Relaxed structures: P63/mmc MoTe2(0001) on Pm-3m CsPbBr3(100)

10 cells of MoTe2(0001) on 3 of CsPbBr3(100), with [1-100] along [010]; the film is strained by −0.5% and −4.2% in the plane and +2.1% along its normal. The learned potential PET-MAD placed the film on the substrate, for up to three pairs of terminations. DFT then relaxed up to 6 Å on each side of the interface, with the rest of the substrate held and the rest of the film rigid, and the same atoms of each slab alone.

The interface (36 Br, 12 Cs, 40 Mo, 12 Pb and 80 Te atoms), relaxed in r2SCAN+rVV10:
180
Lattice="5.8804 0 0 0 17.6413 0 0 0 64" pbc="T T F"
Br 2.912 2.928 7.416
Br 2.912 8.808 7.416
Br 2.912 14.689 7.416
Cs 5.874 5.877 8.067
Cs 5.874 11.757 8.067
Cs 5.874 17.638 8.067
Pb 2.93 2.939 10.312
Pb 2.93 8.819 10.312
Pb 2.93 14.7 10.312
Br 5.871 2.929 10.51
Br 2.921 5.877 10.506
Br 5.871 8.809 10.51
Br 2.921 11.758 10.506
Br 5.871 14.69 10.51
Br 2.921 17.638 10.506
Cs 0 0 13.385
Br 2.94 2.94 13.385
Cs 0 5.88 13.385
Br 2.94 8.821 13.385
Cs 0 11.761 13.385
Br 2.94 14.701 13.385
Br 2.94 0 16.326
Br 0 2.94 16.326
Pb 2.94 2.94 16.326
Br 2.94 5.88 16.326
Br 0 8.821 16.326
Pb 2.94 8.821 16.326
Br 2.94 11.761 16.326
Br 0 14.701 16.326
Pb 2.94 14.701 16.326
Cs 0 0 19.266
Br 2.94 2.94 19.266
Cs 0 5.88 19.266
Br 2.94 8.821 19.266
Cs 0 11.761 19.266
Br 2.94 14.701 19.266
Br 2.94 0 22.206
Br 0 2.94 22.206
Pb 2.94 2.94 22.206
Br 2.94 5.88 22.206
Br 0 8.821 22.206
Pb 2.94 8.821 22.206
Br 2.94 11.761 22.206
Br 0 14.701 22.206
Pb 2.94 14.701 22.206
Cs 5.862 0.003 25.16
Br 2.946 2.924 25.187
Cs 0.044 5.877 25.154
Br 2.927 8.798 25.181
Cs 5.838 11.755 25.154
Br 2.898 14.691 25.177
Br 0.012 2.95 27.647
Br 3.007 5.865 27.648
Br 5.874 8.794 27.649
Br 2.87 11.746 27.63
Br 2.901 17.625 27.641
Br 5.822 14.694 27.658
Pb 2.954 2.927 28.023
Pb 2.932 8.804 28.017
Pb 2.868 14.685 28.013
Te 4.356 0.712 31.311
Te 1.416 2.466 31.334
Te 4.348 4.234 31.317
Te 1.405 6 31.298
Te 4.348 7.761 31.32
Te 1.416 9.533 31.327
Te 4.358 11.289 31.309
Te 1.413 13.058 31.31
Te 4.351 14.822 31.337
Te 1.411 16.582 31.308
Mo 0.448 0.696 33.144
Mo 3.399 2.469 33.148
Mo 0.449 4.244 33.138
Mo 3.379 5.996 33.136
Mo 0.452 7.756 33.136
Mo 3.397 9.531 33.145
Mo 0.449 11.299 33.142
Mo 3.388 13.044 33.141
Mo 0.461 14.821 33.142
Mo 3.385 16.597 33.141
Te 4.354 0.706 34.974
Te 1.41 2.472 34.963
Te 4.351 4.24 34.966
Te 1.41 6 34.968
Te 4.352 7.759 34.962
Te 1.411 9.527 34.962
Te 4.355 11.292 34.973
Te 1.414 13.056 34.971
Te 4.352 14.821 34.959
Te 1.413 16.583 34.974
Te 0.47 0.719 38.491
Te 3.41 2.483 38.491
Te 0.47 4.247 38.491
Te 3.41 6.011 38.491
Te 0.47 7.775 38.491
Te 3.41 9.539 38.491
Te 0.47 11.304 38.491
Te 3.41 13.068 38.491
Te 0.47 14.832 38.491
Te 3.41 16.596 38.491
Mo 4.373 0.718 40.317
Mo 1.433 2.482 40.317
Mo 4.373 4.247 40.317
Mo 1.433 6.011 40.317
Mo 4.373 7.775 40.317
Mo 1.433 9.539 40.317
Mo 4.373 11.303 40.317
Mo 1.433 13.067 40.317
Mo 4.373 14.831 40.317
Mo 1.433 16.595 40.317
Te 0.469 0.719 42.144
Te 3.409 2.483 42.144
Te 0.469 4.247 42.144
Te 3.409 6.012 42.144
Te 0.469 7.776 42.144
Te 3.409 9.54 42.144
Te 0.469 11.304 42.144
Te 3.409 13.068 42.144
Te 0.469 14.832 42.144
Te 3.409 16.596 42.144
Te 4.368 0.721 45.755
Te 1.428 2.485 45.755
Te 4.368 4.249 45.755
Te 1.428 6.013 45.755
Te 4.368 7.777 45.755
Te 1.428 9.541 45.755
Te 4.368 11.305 45.755
Te 1.428 13.069 45.755
Te 4.368 14.834 45.755
Te 1.428 16.598 45.755
Mo 0.465 0.721 47.581
Mo 3.405 2.485 47.581
Mo 0.465 4.25 47.581
Mo 3.405 6.014 47.581
Mo 0.465 7.778 47.581
Mo 3.405 9.542 47.581
Mo 0.465 11.306 47.581
Mo 3.405 13.07 47.581
Mo 0.465 14.834 47.581
Mo 3.405 16.599 47.581
Te 4.37 0.72 49.408
Te 1.43 2.484 49.408
Te 4.37 4.248 49.408
Te 1.43 6.012 49.408
Te 4.37 7.776 49.408
Te 1.43 9.54 49.408
Te 4.37 11.305 49.408
Te 1.43 13.069 49.408
Te 4.37 14.833 49.408
Te 1.43 16.597 49.408
Te 0.489 0.711 52.933
Te 3.43 2.476 52.933
Te 0.489 4.24 52.933
Te 3.43 6.004 52.933
Te 0.489 7.768 52.933
Te 3.43 9.532 52.933
Te 0.489 11.296 52.933
Te 3.43 13.06 52.933
Te 0.489 14.824 52.933
Te 3.43 16.588 52.933
Mo 4.39 0.711 54.759
Mo 1.45 2.476 54.759
Mo 4.39 4.24 54.759
Mo 1.45 6.004 54.759
Mo 4.39 7.768 54.759
Mo 1.45 9.532 54.759
Mo 4.39 11.296 54.759
Mo 1.45 13.06 54.759
Mo 4.39 14.824 54.759
Mo 1.45 16.588 54.759
Te 0.489 0.711 56.579
Te 3.429 2.476 56.579
Te 0.489 4.24 56.579
Te 3.429 6.004 56.579
Te 0.489 7.768 56.579
Te 3.429 9.532 56.579
Te 0.489 11.296 56.579
Te 3.429 13.06 56.579
Te 0.489 14.824 56.579
Te 3.429 16.588 56.579

The strained slab of P63/mmc MoTe2(0001) alone (40 Mo and 80 Te atoms), relaxed in r2SCAN+rVV10:
120
Lattice="5.8804 0 0 0 17.6413 0 0 0 38.4" pbc="T T F"
Te 4.361 0.696 6.574
Te 1.421 2.46 6.575
Te 4.36 4.224 6.574
Te 1.421 5.988 6.574
Te 4.361 7.753 6.574
Te 1.421 9.517 6.574
Te 4.361 11.281 6.574
Te 1.421 13.045 6.574
Te 4.361 14.809 6.574
Te 1.421 16.573 6.574
Mo 0.455 0.698 8.396
Mo 3.395 2.462 8.396
Mo 0.455 4.227 8.396
Mo 3.395 5.991 8.396
Mo 0.456 7.754 8.396
Mo 3.396 9.519 8.396
Mo 0.455 11.283 8.396
Mo 3.396 13.047 8.396
Mo 0.455 14.811 8.396
Mo 3.396 16.575 8.396
Te 4.358 0.698 10.222
Te 1.417 2.462 10.222
Te 4.358 4.226 10.222
Te 1.418 5.989 10.222
Te 4.358 7.754 10.222
Te 1.417 9.518 10.221
Te 4.358 11.282 10.222
Te 1.417 13.046 10.221
Te 4.358 14.81 10.222
Te 1.417 16.574 10.222
Te 0.472 0.692 13.739
Te 3.413 2.456 13.739
Te 0.472 4.221 13.739
Te 3.413 5.985 13.739
Te 0.472 7.749 13.739
Te 3.413 9.513 13.739
Te 0.472 11.277 13.739
Te 3.413 13.041 13.739
Te 0.472 14.805 13.739
Te 3.413 16.569 13.739
Mo 4.376 0.692 15.564
Mo 1.435 2.456 15.564
Mo 4.376 4.22 15.564
Mo 1.435 5.984 15.564
Mo 4.376 7.748 15.564
Mo 1.435 9.512 15.564
Mo 4.376 11.277 15.564
Mo 1.435 13.041 15.564
Mo 4.376 14.805 15.564
Mo 1.435 16.569 15.564
Te 0.471 0.693 17.391
Te 3.412 2.457 17.391
Te 0.471 4.221 17.391
Te 3.412 5.985 17.391
Te 0.471 7.749 17.391
Te 3.412 9.513 17.391
Te 0.471 11.277 17.391
Te 3.412 13.042 17.391
Te 0.471 14.806 17.391
Te 3.412 16.57 17.391
Te 4.37 0.694 21.003
Te 1.43 2.458 21.003
Te 4.37 4.222 21.003
Te 1.43 5.987 21.003
Te 4.37 7.751 21.003
Te 1.43 9.515 21.003
Te 4.37 11.279 21.003
Te 1.43 13.043 21.003
Te 4.37 14.807 21.003
Te 1.43 16.571 21.003
Mo 0.467 0.695 22.828
Mo 3.407 2.459 22.828
Mo 0.467 4.223 22.828
Mo 3.407 5.987 22.828
Mo 0.467 7.751 22.828
Mo 3.407 9.515 22.828
Mo 0.467 11.28 22.828
Mo 3.407 13.044 22.828
Mo 0.467 14.808 22.828
Mo 3.407 16.572 22.828
Te 4.372 0.693 24.655
Te 1.432 2.457 24.655
Te 4.372 4.221 24.655
Te 1.432 5.986 24.655
Te 4.372 7.75 24.655
Te 1.432 9.514 24.655
Te 4.372 11.278 24.655
Te 1.432 13.042 24.655
Te 4.372 14.806 24.655
Te 1.432 16.57 24.655
Te 0.492 0.685 28.18
Te 3.432 2.449 28.18
Te 0.492 4.213 28.18
Te 3.432 5.977 28.18
Te 0.492 7.741 28.18
Te 3.432 9.505 28.18
Te 0.492 11.27 28.18
Te 3.432 13.034 28.18
Te 0.492 14.798 28.18
Te 3.432 16.562 28.18
Mo 4.392 0.685 30.006
Mo 1.452 2.449 30.006
Mo 4.392 4.213 30.006
Mo 1.452 5.977 30.006
Mo 4.392 7.741 30.006
Mo 1.452 9.505 30.006
Mo 4.392 11.27 30.006
Mo 1.452 13.034 30.006
Mo 4.392 14.798 30.006
Mo 1.452 16.562 30.006
Te 0.491 0.685 31.826
Te 3.431 2.449 31.826
Te 0.491 4.213 31.826
Te 3.431 5.977 31.826
Te 0.491 7.741 31.826
Te 3.431 9.505 31.826
Te 0.491 11.27 31.826
Te 3.431 13.034 31.826
Te 0.491 14.798 31.826
Te 3.431 16.562 31.826

The interface (36 Br, 12 Cs, 40 Mo, 12 Pb and 80 Te atoms), relaxed in r2SCAN+rVV10:
180
Lattice="5.8804 0 0 0 17.6413 0 0 0 64" pbc="T T F"
Pb 2.93 2.936 7.402
Pb 2.93 8.816 7.402
Pb 2.93 14.697 7.402
Br 5.873 2.933 7.769
Br 2.932 5.874 7.769
Br 5.873 8.814 7.769
Br 2.932 11.754 7.769
Br 5.873 14.694 7.769
Br 2.932 17.635 7.769
Br 2.932 2.935 10.232
Br 2.932 8.816 10.232
Br 2.932 14.696 10.232
Cs 5.879 5.877 10.251
Cs 5.879 11.757 10.251
Cs 5.879 17.638 10.251
Br 2.94 0 13.228
Br 0 2.94 13.228
Pb 2.94 2.94 13.228
Br 2.94 5.88 13.228
Br 0 8.821 13.228
Pb 2.94 8.821 13.228
Br 2.94 11.761 13.228
Br 0 14.701 13.228
Pb 2.94 14.701 13.228
Cs 0 0 16.168
Br 2.94 2.94 16.168
Cs 0 5.88 16.168
Br 2.94 8.821 16.168
Cs 0 11.761 16.168
Br 2.94 14.701 16.168
Br 2.94 0 19.109
Br 0 2.94 19.109
Pb 2.94 2.94 19.109
Br 2.94 5.88 19.109
Br 0 8.821 19.109
Pb 2.94 8.821 19.109
Br 2.94 11.761 19.109
Br 0 14.701 19.109
Pb 2.94 14.701 19.109
Cs 0 0 22.049
Br 2.94 2.94 22.049
Cs 0 5.88 22.049
Br 2.94 8.821 22.049
Cs 0 11.761 22.049
Br 2.94 14.701 22.049
Br 2.976 0.024 24.835
Br 2.969 11.794 24.85
Br 0.009 3.04 25.005
Br 0.006 8.84 24.982
Br 0.056 14.737 24.966
Pb 2.94 2.948 25.096
Pb 2.94 8.872 25.084
Pb 3 14.729 25.062
Br 3.111 5.912 25.301
Cs 5.86 0.032 27.38
Cs 5.865 11.829 27.395
Cs 0.234 5.991 27.508
Br 2.762 2.609 27.985
Br 2.757 9.149 27.985
Br 3.127 14.698 27.974
Te 1.448 0.568 31.328
Te 4.403 2.33 31.329
Te 1.444 4.103 31.325
Te 4.389 5.864 31.328
Te 1.445 7.625 31.329
Te 4.404 9.397 31.331
Te 1.449 11.159 31.329
Te 4.391 12.916 31.326
Te 1.435 14.685 31.327
Te 4.391 16.453 31.324
Mo 3.426 0.572 33.149
Mo 3.426 4.095 33.143
Mo 3.427 7.632 33.145
Mo 3.422 14.684 33.139
Mo 0.495 2.336 33.155
Mo 0.49 5.862 33.157
Mo 0.495 9.391 33.157
Mo 3.427 11.154 33.151
Mo 0.487 12.921 33.158
Mo 0.487 16.448 33.157
Te 1.451 0.57 34.981
Te 4.391 2.336 34.974
Te 1.453 4.099 34.98
Te 4.385 5.863 34.97
Te 1.453 7.627 34.98
Te 4.391 9.391 34.976
Te 1.452 11.158 34.982
Te 4.384 12.924 34.973
Te 1.45 14.685 34.979
Te 4.384 16.446 34.973
Te 3.441 0.573 38.502
Te 0.501 2.337 38.502
Te 3.441 4.101 38.502
Te 0.501 5.865 38.502
Te 3.441 7.629 38.502
Te 0.501 9.393 38.502
Te 3.441 11.157 38.502
Te 0.501 12.922 38.502
Te 3.441 14.686 38.502
Te 0.501 16.45 38.502
Mo 1.464 0.572 40.328
Mo 4.404 2.336 40.328
Mo 1.464 4.1 40.328
Mo 4.404 5.864 40.328
Mo 1.464 7.629 40.328
Mo 4.404 9.393 40.328
Mo 1.464 11.157 40.328
Mo 4.404 12.921 40.328
Mo 1.464 14.685 40.328
Mo 4.404 16.449 40.328
Te 3.441 0.573 42.154
Te 0.5 2.337 42.154
Te 3.441 4.101 42.154
Te 0.5 5.865 42.154
Te 3.441 7.63 42.154
Te 0.5 9.394 42.154
Te 3.441 11.158 42.154
Te 0.5 12.922 42.154
Te 3.441 14.686 42.154
Te 0.5 16.45 42.154
Te 1.459 0.574 45.766
Te 4.399 2.339 45.766
Te 1.459 4.103 45.766
Te 4.399 5.867 45.766
Te 1.459 7.631 45.766
Te 4.399 9.395 45.766
Te 1.459 11.159 45.766
Te 4.399 12.923 45.766
Te 1.459 14.688 45.766
Te 4.399 16.452 45.766
Mo 3.436 0.575 47.592
Mo 0.496 2.339 47.592
Mo 3.436 4.103 47.592
Mo 0.496 5.868 47.592
Mo 3.436 7.632 47.592
Mo 0.496 9.396 47.592
Mo 3.436 11.16 47.592
Mo 0.496 12.924 47.592
Mo 3.436 14.688 47.592
Mo 0.496 16.452 47.592
Te 1.461 0.574 49.419
Te 4.401 2.338 49.419
Te 1.461 4.102 49.419
Te 4.401 5.866 49.419
Te 1.461 7.63 49.419
Te 4.401 9.394 49.419
Te 1.461 11.158 49.419
Te 4.401 12.922 49.419
Te 1.461 14.687 49.419
Te 4.401 16.451 49.419
Te 3.461 0.565 52.944
Te 0.521 2.329 52.944
Te 3.461 4.093 52.944
Te 0.521 5.858 52.944
Te 3.461 7.622 52.944
Te 0.521 9.386 52.944
Te 3.461 11.15 52.944
Te 0.521 12.914 52.944
Te 3.461 14.678 52.944
Te 0.521 16.442 52.944
Mo 1.481 0.565 54.77
Mo 4.421 2.329 54.77
Mo 1.481 4.093 54.77
Mo 4.421 5.858 54.77
Mo 1.481 7.622 54.77
Mo 4.421 9.386 54.77
Mo 1.481 11.15 54.77
Mo 4.421 12.914 54.77
Mo 1.481 14.678 54.77
Mo 4.421 16.442 54.77
Te 3.46 0.565 56.59
Te 0.52 2.329 56.59
Te 3.46 4.093 56.59
Te 0.52 5.858 56.59
Te 3.46 7.622 56.59
Te 0.52 9.386 56.59
Te 3.46 11.15 56.59
Te 0.52 12.914 56.59
Te 3.46 14.678 56.59
Te 0.52 16.442 56.59
